Relaxed structures from a DFT study of a vacancy of N next to interstitial H in Si3N4 (P63/m)

They can include metastable forms, forms that only their symmetry keeps from distorting, and reference structures, such as a clean host or a free molecule. Many lattices were held, and may come from another functional. Learned potentials proposed many of the starting structures, and made any amorphous part.

A supercell with the defect (1 H, 47 N and 36 Si atoms, charge -3, net moment 1 μB), relaxed in r2SCAN:
84
Lattice="3.8027 -6.5865 -5.8122 3.8027 6.5865 -5.8122 7.6055 0 5.8122" pbc="T T T"
N 6.241 -1.946 -9.531
N 10.027 -0.208 -9.447
N 6.578 2.174 -9.443
Si 10.002 -1.192 -7.993
N 8.969 1.948 -7.99
Si 7.39 2.669 -7.989
Si 5.543 -1.595 -7.875
Si 7.371 -2.277 -6.532
H 7.309 -0.714 -6.54
N 10.036 -0.218 -6.54
Si 5.194 1.095 -6.535
Si 9.814 1.493 -6.542
N 6.579 2.178 -6.536
Si 5.544 -1.588 -5.196
N 5.146 -4.675 -5.082
Si 3.595 -3.916 -5.084
N 3.836 -2.229 -5.053
N 8.66 -2.203 -5.053
N 11.424 -2.199 -5.115
Si 13.007 -1.511 -5.105
Si 10.007 -1.193 -5.085
N 5.2 0.202 -5.06
N 12.806 0.219 -5.105
N 8.98 1.954 -5.085
Si 7.39 2.664 -5.083
N 4.832 4.383 -5.092
N 7.613 4.385 -5.074
Si 6.214 5.419 -5.08
Si 7.801 -2.64 -3.657
Si 6.017 -5.072 -3.638
N 7.593 -4.379 -3.609
N 2.401 -0.221 -3.632
N 10.037 -0.21 -3.629
Si 5.17 1.148 -3.63
Si 12.786 1.137 -3.626
Si 9.823 1.5 -3.63
N 3.791 2.194 -3.642
N 6.598 2.159 -3.628
N 11.404 2.202 -3.648
Si 3.998 3.925 -3.594
N 6.233 -1.939 -3.536
Si 11.203 -3.918 -2.188
N 8.644 -2.177 -2.169
N 11.443 -2.232 -2.211
Si 5.393 -1.486 -2.154
Si 2.424 -1.161 -2.174
Si 10.083 -1.191 -2.187
N 5.18 0.234 -2.153
N 12.809 0.199 -2.199
N 8.982 1.956 -2.178
Si 7.386 2.676 -2.174
N 4.863 4.374 -2.206
N 7.628 4.389 -2.187
Si 9.203 5.078 -2.189
N 3.803 -2.2 -2.148
N 10.049 4.628 -0.757
Si 8.975 -5.42 -0.733
N 7.592 -4.378 -0.729
N 10.383 -4.416 -0.73
Si 7.82 -2.656 -0.734
N 6.234 -1.947 -0.695
N 2.376 -0.225 -0.722
N 10.028 -0.228 -0.726
Si 5.109 1.243 -0.725
Si 2.233 1.526 -0.724
Si 9.826 1.495 -0.725
N 3.751 2.239 -0.714
N 6.597 2.157 -0.728
N 11.413 2.179 -0.737
Si 11.624 3.894 -0.722
N 8.641 -2.174 0.725
Si 5.39 -1.489 0.732
Si 10.09 -1.183 0.729
N 5.192 0.228 0.723
N 8.974 1.944 0.721
Si 7.387 2.679 0.719
Si 7.824 -2.673 2.169
N 6.244 -1.947 2.173
Si 5.165 1.175 2.17
Si 9.82 1.511 2.183
N 6.591 2.155 2.172
N 8.627 -2.188 3.626
N 5.21 0.217 3.624
N 8.952 1.906 3.63

A supercell with the defect (1 H, 47 N and 36 Si atoms, charge -3, net moment 1 μB), relaxed in HSE06:
84
Lattice="3.8027 -6.5865 -5.8122 3.8027 6.5865 -5.8122 7.6055 0 5.8122" pbc="T T T"
N 6.239 -1.95 -9.531
N 10.024 -0.206 -9.448
N 6.577 2.174 -9.444
Si 10.002 -1.19 -7.994
N 8.97 1.951 -7.99
Si 7.388 2.67 -7.989
Si 5.543 -1.601 -7.875
Si 7.381 -2.291 -6.532
H 7.302 -0.727 -6.541
N 10.034 -0.216 -6.542
Si 5.196 1.089 -6.535
Si 9.813 1.496 -6.541
N 6.579 2.177 -6.537
Si 5.546 -1.593 -5.195
N 5.147 -4.671 -5.082
Si 3.594 -3.914 -5.085
N 3.836 -2.229 -5.051
N 8.659 -2.203 -5.053
N 11.423 -2.199 -5.119
Si 13.007 -1.513 -5.106
Si 10.006 -1.192 -5.087
N 5.202 0.198 -5.058
N 12.808 0.218 -5.105
N 8.98 1.957 -5.084
Si 7.389 2.665 -5.084
N 4.831 4.385 -5.09
N 7.612 4.386 -5.074
Si 6.215 5.421 -5.081
Si 7.8 -2.64 -3.657
Si 6.016 -5.07 -3.638
N 7.593 -4.378 -3.607
N 2.4 -0.22 -3.633
N 10.035 -0.209 -3.631
Si 5.17 1.147 -3.63
Si 12.785 1.135 -3.625
Si 9.823 1.502 -3.63
N 3.792 2.194 -3.642
N 6.597 2.159 -3.629
N 11.405 2.202 -3.648
Si 3.997 3.924 -3.592
N 6.233 -1.936 -3.535
Si 11.202 -3.917 -2.189
N 8.644 -2.178 -2.169
N 11.443 -2.232 -2.215
Si 5.392 -1.486 -2.153
Si 2.425 -1.159 -2.174
Si 10.083 -1.19 -2.189
N 5.178 0.234 -2.15
N 12.812 0.195 -2.199
N 8.982 1.958 -2.178
Si 7.385 2.678 -2.175
N 4.863 4.374 -2.203
N 7.627 4.39 -2.189
Si 9.203 5.076 -2.189
N 3.802 -2.199 -2.146
N 10.049 4.624 -0.758
Si 8.975 -5.42 -0.733
N 7.593 -4.378 -0.728
N 10.383 -4.415 -0.731
Si 7.821 -2.656 -0.733
N 6.234 -1.947 -0.695
N 2.378 -0.22 -0.723
N 10.026 -0.228 -0.728
Si 5.109 1.244 -0.723
Si 2.234 1.531 -0.724
Si 9.828 1.496 -0.725
N 3.752 2.246 -0.713
N 6.598 2.157 -0.729
N 11.415 2.175 -0.737
Si 11.626 3.891 -0.721
N 8.642 -2.174 0.726
Si 5.389 -1.49 0.732
Si 10.092 -1.182 0.728
N 5.191 0.228 0.724
N 8.974 1.946 0.721
Si 7.387 2.68 0.718
Si 7.826 -2.673 2.17
N 6.244 -1.948 2.173
Si 5.164 1.175 2.171
Si 9.82 1.514 2.183
N 6.591 2.154 2.171
N 8.628 -2.187 3.628
N 5.211 0.216 3.625
N 8.953 1.909 3.629

A supercell with the defect (1 H, 47 N and 36 Si atoms, charge -3, net moment 1 μB), relaxed in PBEsol:
84
Lattice="3.8027 -6.5865 -5.8122 3.8027 6.5865 -5.8122 7.6055 0 5.8122" pbc="T T T"
N 6.251 -1.952 -9.523
N 10.027 -0.195 -9.442
N 6.562 2.173 -9.442
Si 10.011 -1.181 -7.991
N 8.958 1.959 -7.99
Si 7.372 2.673 -7.989
Si 5.561 -1.618 -7.859
Si 7.407 -2.329 -6.532
H 7.275 -0.736 -6.542
N 10.036 -0.205 -6.54
Si 5.187 1.075 -6.536
Si 9.806 1.509 -6.541
N 6.564 2.175 -6.535
Si 5.563 -1.611 -5.211
N 5.134 -4.668 -5.082
Si 3.577 -3.909 -5.083
N 8.677 -2.218 -5.067
N 11.426 -2.197 -5.118
Si 13.016 -1.523 -5.105
Si 10.015 -1.183 -5.086
N 5.192 0.178 -5.061
N 12.802 0.207 -5.105
N 8.971 1.968 -5.085
Si 7.374 2.667 -5.083
N 4.847 4.386 -5.087
N 7.613 4.387 -5.072
Si 6.225 5.434 -5.078
N 3.845 -2.226 -5.049
Si 7.813 -2.641 -3.661
Si 6.008 -5.057 -3.636
N 7.59 -4.377 -3.609
N 2.404 -0.206 -3.633
N 10.037 -0.197 -3.632
Si 5.16 1.133 -3.633
Si 12.774 1.122 -3.624
Si 9.816 1.517 -3.63
N 3.793 2.195 -3.644
N 6.586 2.151 -3.629
N 11.405 2.203 -3.648
Si 4.012 3.923 -3.59
N 6.242 -1.94 -3.541
Si 11.186 -3.912 -2.187
N 8.659 -2.177 -2.176
N 11.451 -2.228 -2.215
Si 5.398 -1.495 -2.154
Si 10.096 -1.179 -2.19
Si 2.436 -1.145 -2.173
N 12.803 0.175 -2.198
N 8.973 1.97 -2.178
Si 7.37 2.68 -2.174
N 4.881 4.358 -2.191
N 7.629 4.391 -2.188
Si 9.212 5.065 -2.189
N 3.804 -2.198 -2.145
N 5.166 0.226 -2.149
N 10.061 4.618 -0.757
Si 8.964 -5.43 -0.733
N 7.591 -4.376 -0.73
N 10.368 -4.415 -0.73
Si 7.837 -2.655 -0.736
N 6.245 -1.952 -0.696
N 2.388 -0.203 -0.72
N 10.031 -0.216 -0.729
Si 5.098 1.238 -0.724
Si 2.224 1.547 -0.724
Si 9.822 1.51 -0.726
N 6.587 2.15 -0.727
N 11.417 2.175 -0.738
N 3.75 2.27 -0.714
Si 11.643 3.889 -0.721
N 8.659 -2.171 0.723
Si 5.396 -1.499 0.732
Si 10.106 -1.17 0.728
N 5.178 0.221 0.719
N 8.965 1.958 0.721
Si 7.372 2.684 0.719
Si 7.843 -2.673 2.168
N 6.257 -1.951 2.172
Si 5.154 1.164 2.171
Si 9.813 1.528 2.182
N 6.58 2.15 2.173
N 8.644 -2.184 3.629
N 5.206 0.205 3.624
N 8.941 1.914 3.63

A supercell with the defect (1 H, 47 N and 36 Si atoms, charge -3, net moment 1 μB), relaxed in RPBE:
84
Lattice="3.8027 -6.5865 -5.8122 3.8027 6.5865 -5.8122 7.6055 0 5.8122" pbc="T T T"
N 6.25 -1.947 -9.522
N 10.023 -0.198 -9.442
N 6.566 2.17 -9.442
Si 10.008 -1.183 -7.991
N 8.958 1.954 -7.99
Si 7.375 2.672 -7.989
Si 5.561 -1.615 -7.855
Si 7.394 -2.309 -6.532
H 7.286 -0.732 -6.54
N 10.036 -0.207 -6.54
Si 5.189 1.077 -6.536
Si 9.807 1.507 -6.541
N 6.567 2.173 -6.535
Si 5.563 -1.607 -5.215
N 5.133 -4.674 -5.082
Si 3.58 -3.912 -5.084
N 3.846 -2.227 -5.052
N 8.673 -2.215 -5.068
N 11.426 -2.198 -5.117
Si 13.016 -1.521 -5.103
Si 10.013 -1.184 -5.086
N 5.196 0.181 -5.061
N 12.806 0.209 -5.105
N 8.97 1.963 -5.085
Si 7.376 2.665 -5.083
N 4.843 4.388 -5.086
N 7.613 4.387 -5.073
Si 6.222 5.432 -5.078
Si 7.81 -2.638 -3.664
Si 6.008 -5.06 -3.637
N 7.59 -4.376 -3.608
N 2.401 -0.209 -3.634
N 10.035 -0.2 -3.632
Si 5.162 1.134 -3.633
Si 12.777 1.123 -3.624
Si 9.816 1.513 -3.63
N 6.589 2.148 -3.629
N 3.792 2.195 -3.644
N 11.404 2.203 -3.648
Si 4.008 3.925 -3.587
N 6.242 -1.934 -3.543
Si 11.189 -3.914 -2.187
N 8.656 -2.174 -2.177
N 11.452 -2.23 -2.212
Si 5.399 -1.492 -2.155
Si 10.094 -1.181 -2.19
Si 2.434 -1.147 -2.173
N 12.808 0.178 -2.198
N 8.972 1.964 -2.178
Si 7.371 2.677 -2.174
N 4.877 4.361 -2.189
N 7.629 4.39 -2.188
Si 9.212 5.068 -2.189
N 3.805 -2.198 -2.146
N 5.168 0.228 -2.15
N 10.062 4.623 -0.756
Si 8.966 -5.429 -0.733
N 7.591 -4.375 -0.729
N 10.372 -4.418 -0.73
Si 7.835 -2.653 -0.737
N 6.247 -1.946 -0.697
N 2.382 -0.206 -0.72
N 10.027 -0.218 -0.729
Si 5.097 1.241 -0.724
Si 2.225 1.544 -0.724
Si 9.821 1.507 -0.726
N 6.589 2.146 -0.728
N 11.416 2.175 -0.738
N 3.749 2.27 -0.714
Si 11.64 3.891 -0.72
N 8.656 -2.168 0.723
Si 5.396 -1.496 0.731
Si 10.105 -1.172 0.727
N 5.181 0.222 0.719
N 8.964 1.951 0.721
Si 7.373 2.681 0.719
Si 7.841 -2.672 2.168
N 6.258 -1.946 2.171
Si 5.155 1.166 2.171
Si 9.813 1.524 2.182
N 6.583 2.147 2.173
N 8.64 -2.182 3.629
N 5.209 0.207 3.624
N 8.94 1.908 3.63
